Relaxed crystal structures

Cs2TiBr6 (Fm-3m), relaxed in r2SCAN:
{"group": "Fm-3m", "cell": {"a": 10.826}, "sites": [["Cs", "8c", 0.25, 0.25, 0.25], ["Ti", "4a", 0, 0, 0], ["Br", "24e", 0.2331, 0, 0]]}

K2GeBr6 (Fm-3m), relaxed in r2SCAN:
{"group": "Fm-3m", "cell": {"a": 10.412}, "sites": [["K", "8c", 0.25, 0.25, 0.25], ["Ge", "4a", 0, 0, 0], ["Br", "24e", 0.2392, 0, 0]]}

Ba2ZnBr6 (Fm-3m), relaxed in r2SCAN:
{"group": "Fm-3m", "cell": {"a": 10.265}, "sites": [["Ba", "8c", 0.25, 0.25, 0.25], ["Zn", "4a", 0, 0, 0], ["Br", "24e", 0.2499, 0, 0]]}

Ba2HgBr6 (Fm-3m), relaxed in r2SCAN:
{"group": "Fm-3m", "cell": {"a": 10.535}, "sites": [["Ba", "8c", 0.25, 0.25, 0.25], ["Hg", "4a", 0, 0, 0], ["Br", "24e", 0.2597, 0, 0]]}

Ca2HgBr6 (P-31m), relaxed in PBE:
{"group": "P-31m", "cell": {"a": 7.272, "c": 6.371}, "sites": [["Ca", "2d", "1/3", "2/3", 0.5], ["Hg", "1a", 0, 0, 0], ["Br", "6k", 0.3343, 0, 0.2454]]}

Ba2HgBr6 (R-3), relaxed in r2SCAN:
{"group": "R-3", "cell": {"a": 7.824, "c": 17.416}, "sites": [["Ba", "6c", 0, 0, 0.2733], ["Hg", "3a", 0, 0, 0], ["Br", "18f", 0.2603, 0.3363, 0.0854]]}

Ba2ZnBr6 (R-3), relaxed in r2SCAN:
{"group": "R-3", "cell": {"a": 7.547, "c": 17.146}, "sites": [["Ba", "6c", 0, 0, 0.2515], ["Zn", "3a", 0, 0, 0], ["Br", "18f", 0.2313, 0.3205, 0.0846]]}

In2ZrBr6 (Fm-3m), relaxed in r2SCAN:
{"group": "Fm-3m", "cell": {"a": 10.576}, "sites": [["In", "8c", 0.25, 0.25, 0.25], ["Zr", "4a", 0, 0, 0], ["Br", "24e", 0.2481, 0, 0]]}

Rb2GeBr6 (Fm-3m), relaxed in r2SCAN:
{"group": "Fm-3m", "cell": {"a": 10.557}, "sites": [["Rb", "8c", 0.25, 0.25, 0.25], ["Ge", "4a", 0, 0, 0], ["Br", "24e", 0.2365, 0, 0]]}
